Relaxed structures from a DFT study of N2H4 adsorbed on bare NiAl(110)

They can include metastable forms and reference structures, such as a clean host or a free molecule. Learned potentials proposed many of the starting structures, and made any amorphous part.

A slab (Al32H4N2Ni32), relaxed in rev-vdW-DF2 with the first 32 atoms held:
70
Lattice="11.5225 0 0 -5.7612 8.1476 0 0 0 23.1863" pbc="T T F"
Al 1.441 0 5.04
Al 4.321 0 5.04
Al 7.202 0 5.04
Al 10.082 0 5.04
Ni 0 2.037 5.04
Ni 2.88 2.037 5.04
Ni 5.761 2.037 5.04
Ni 8.641 2.037 5.04
Al -1.441 4.074 5.04
Al 1.441 4.074 5.04
Al 4.321 4.074 5.04
Al 7.202 4.074 5.04
Ni -2.88 6.111 5.04
Ni 0 6.111 5.04
Ni 2.88 6.111 5.04
Ni 5.761 6.111 5.04
Ni 0 0 7.078
Ni 2.88 0 7.078
Ni 5.761 0 7.078
Ni 8.641 0 7.078
Al -1.441 2.037 7.078
Al 1.441 2.037 7.078
Al 4.321 2.037 7.078
Al 7.202 2.037 7.078
Ni -2.88 4.074 7.078
Ni 0 4.074 7.078
Ni 2.88 4.074 7.078
Ni 5.761 4.074 7.078
Al -4.321 6.111 7.078
Al -1.441 6.111 7.078
Al 1.441 6.111 7.078
Al 4.321 6.111 7.078
Al 4.32 0.003 9.119
Al 10.083 0.003 9.117
Ni 0.002 2.036 9.079
Ni 2.878 2.036 9.082
Ni 5.763 2.036 9.079
Ni 8.64 2.037 9.077
Al -1.44 4.071 9.121
Al 1.446 4.076 9.104
Al 4.32 4.073 9.117
Al 7.195 4.077 9.106
Ni -2.864 6.111 9.114
Ni -0.017 6.111 9.114
Ni 2.882 6.112 9.08
Ni 5.759 6.112 9.079
Al -4.326 8.146 9.107
Al 1.446 8.145 9.107
Ni -0.004 0.007 11.038
Ni 2.866 0.01 11.022
Ni 5.776 0.01 11.022
Ni 8.646 0.008 11.039
Ni 0.021 4.068 11.017
Ni 2.881 4.074 11.038
Ni 5.76 4.073 11.039
Ni 8.622 4.067 11.018
Al 1.441 2.038 11.24
Al 4.32 2.034 11.232
Al 7.201 2.039 11.238
Al -1.439 2.051 11.24
Al 1.454 6.115 11.213
Al 4.321 6.113 11.233
Al 7.188 6.118 11.214
Al -1.441 6.114 11.395
N -1.433 6.018 13.469
H -0.638 5.439 13.776
H -2.269 5.512 13.793
H -0.548 7.76 13.849
H -2.157 7.829 13.865
N -1.371 7.271 14.238

A slab (Al32H4N2Ni32), relaxed in vdW-DF2 with the first 32 atoms held:
70
Lattice="11.7522 0 0 -5.8761 8.3101 0 0 0 23.6486" pbc="T T F"
Al 1.469 0 5.141
Al 4.407 0 5.141
Al 7.346 0 5.141
Al 10.283 0 5.141
Ni 0 2.078 5.141
Ni 2.938 2.078 5.141
Ni 5.876 2.078 5.141
Ni 8.814 2.078 5.141
Al -1.469 4.155 5.141
Al 1.469 4.155 5.141
Al 4.407 4.155 5.141
Al 7.346 4.155 5.141
Ni -2.938 6.233 5.141
Ni 0 6.233 5.141
Ni 2.938 6.233 5.141
Ni 5.876 6.233 5.141
Ni 0 0 7.219
Ni 2.938 0 7.219
Ni 5.876 0 7.219
Ni 8.814 0 7.219
Al -1.469 2.078 7.219
Al 1.469 2.078 7.219
Al 4.407 2.078 7.219
Al 7.346 2.078 7.219
Ni -2.938 4.155 7.219
Ni 0 4.155 7.219
Ni 2.938 4.155 7.219
Ni 5.876 4.155 7.219
Al -4.407 6.233 7.219
Al -1.469 6.233 7.219
Al 1.469 6.233 7.219
Al 4.407 6.233 7.219
Ni 5.878 2.077 9.249
Ni 8.813 2.078 9.248
Al 1.464 -0.001 9.302
Al 4.406 0.003 9.309
Al 10.284 0.002 9.31
Ni 0.001 2.078 9.25
Ni 2.936 2.077 9.252
Al -1.468 4.154 9.31
Al 1.474 4.157 9.3
Al 4.407 4.156 9.31
Al 7.34 4.159 9.301
Ni -2.923 6.233 9.277
Ni -0.015 6.234 9.277
Ni 2.937 6.234 9.251
Ni 5.876 6.234 9.251
Al 1.474 8.309 9.302
Ni -0.004 0.007 11.277
Ni 2.933 0.007 11.262
Ni 5.881 0.007 11.262
Ni 8.818 0.008 11.279
Ni 0.009 4.152 11.257
Ni 2.939 4.156 11.277
Ni 5.874 4.155 11.278
Ni 8.807 4.152 11.258
Al 1.478 6.237 11.442
Al 7.335 6.239 11.441
Al -1.468 2.089 11.473
Al 1.469 2.08 11.466
Al 4.406 2.077 11.464
Al 7.345 2.08 11.466
Al 4.407 6.236 11.467
Al -1.47 6.24 11.671
N -1.473 6.128 13.795
H -2.307 5.625 14.112
H -0.686 5.553 14.109
H -2.197 7.944 14.268
H -0.59 7.873 14.269
N -1.417 7.382 14.626

A slab (Al32H4N2Ni32), relaxed in RPBE with the first 32 atoms held:
70
Lattice="11.6665 0 0 -5.8332 8.2494 0 0 0 23.4761" pbc="T T F"
Al 1.459 0 5.104
Al 4.375 0 5.104
Al 7.292 0 5.104
Al 10.208 0 5.104
Ni 0 2.063 5.104
Ni 2.916 2.063 5.104
Ni 5.833 2.063 5.104
Ni 8.749 2.063 5.104
Al -1.459 4.125 5.104
Al 1.459 4.125 5.104
Al 4.375 4.125 5.104
Al 7.292 4.125 5.104
Ni -2.916 6.188 5.104
Ni 0 6.188 5.104
Ni 2.916 6.188 5.104
Ni 5.833 6.188 5.104
Ni 0 0 7.166
Ni 2.916 0 7.166
Ni 5.833 0 7.166
Ni 8.749 0 7.166
Al -1.459 2.063 7.166
Al 1.459 2.063 7.166
Al 4.375 2.063 7.166
Al 7.292 2.063 7.166
Ni -2.916 4.125 7.166
Ni 0 4.125 7.166
Ni 2.916 4.125 7.166
Ni 5.833 4.125 7.166
Al -4.375 6.188 7.166
Al -1.459 6.188 7.166
Al 1.459 6.188 7.166
Al 4.375 6.188 7.166
Al 4.375 0.004 9.235
Al 10.209 0.002 9.235
Ni 0.002 2.062 9.19
Ni 2.914 2.062 9.193
Ni 5.835 2.062 9.191
Ni 8.748 2.063 9.188
Al -1.458 4.122 9.236
Al 1.463 4.128 9.223
Al 4.375 4.124 9.235
Al 7.287 4.129 9.225
Ni -2.896 6.187 9.228
Ni -0.021 6.187 9.227
Ni 2.917 6.189 9.19
Ni 5.832 6.188 9.19
Al -4.379 8.247 9.226
Al 1.463 8.246 9.226
Ni -0.003 0.006 11.188
Ni 2.908 0.008 11.17
Ni 5.843 0.009 11.17
Ni 8.754 0.007 11.189
Ni 0.016 4.12 11.166
Ni 2.917 4.125 11.188
Ni 5.832 4.124 11.189
Ni 8.737 4.121 11.167
Al 1.47 6.191 11.335
Al 7.28 6.193 11.336
Al -1.457 2.074 11.358
Al 1.459 2.064 11.357
Al 4.374 2.06 11.354
Al 7.292 2.065 11.355
Al 4.375 6.189 11.353
Al -1.458 6.194 11.569
N -1.449 6.069 13.698
H -0.683 5.45 13.987
H -2.302 5.59 14.011
H -0.484 7.75 14.171
H -2.081 7.9 14.172
N -1.333 7.29 14.53
